Relaxed structures: P-3m1 Hf2N2S(0001) on P42/nmc ZrO2(101)

2 cells of Hf2N2S(0001) on 1 of ZrO2(101), with [11-20] along [010]; the film is strained by +2.2% and +0.7% in the plane and −0.9% along its normal. The learned potential PET-MAD placed the film on the substrate, for up to three pairs of terminations. DFT then relaxed up to 6 Å on each side of the interface, with the rest of the substrate held and the rest of the film rigid, and the same atoms of each slab alone.

The strained slab of P-3m1 Hf2N2S(0001) alone (16 Hf, 16 N and 8 S atoms), relaxed in r2SCAN+rVV10:
40
Lattice="3.5958 0 0 0 6.3232 0 0 0 38.4" pbc="T T F"
N 1.793 1.05 7.313
N 3.591 4.212 7.313
Hf 1.793 3.157 7.819
Hf 3.591 6.318 7.819
S 3.59 2.106 9.689
S 1.791 5.268 9.689
Hf 1.792 1.068 11.578
Hf 3.59 4.229 11.578
N 3.59 0.005 12.003
N 1.792 3.166 12.003
N 1.791 1.078 13.715
N 3.589 4.24 13.715
Hf 3.591 0.016 14.143
Hf 1.793 3.177 14.143
S 3.59 2.121 16.026
S 1.792 5.283 16.026
Hf 1.792 1.072 17.911
Hf 3.59 4.233 17.911
N 3.591 0.009 18.339
N 1.793 3.171 18.339
N 1.791 1.078 20.054
N 3.589 4.24 20.054
Hf 3.591 0.016 20.482
Hf 1.793 3.177 20.482
S 3.59 2.121 22.365
S 1.792 5.283 22.365
Hf 1.792 1.072 24.25
Hf 3.59 4.233 24.25
N 3.591 0.009 24.678
N 1.793 3.171 24.678
N 1.791 1.078 26.392
N 3.589 4.24 26.392
Hf 3.589 0.016 26.823
Hf 1.791 3.178 26.823
S 3.594 2.134 28.696
S 1.796 5.296 28.696
Hf 1.793 1.094 30.58
Hf 3.591 4.255 30.58
N 3.592 0.038 31.089
N 1.794 3.199 31.089
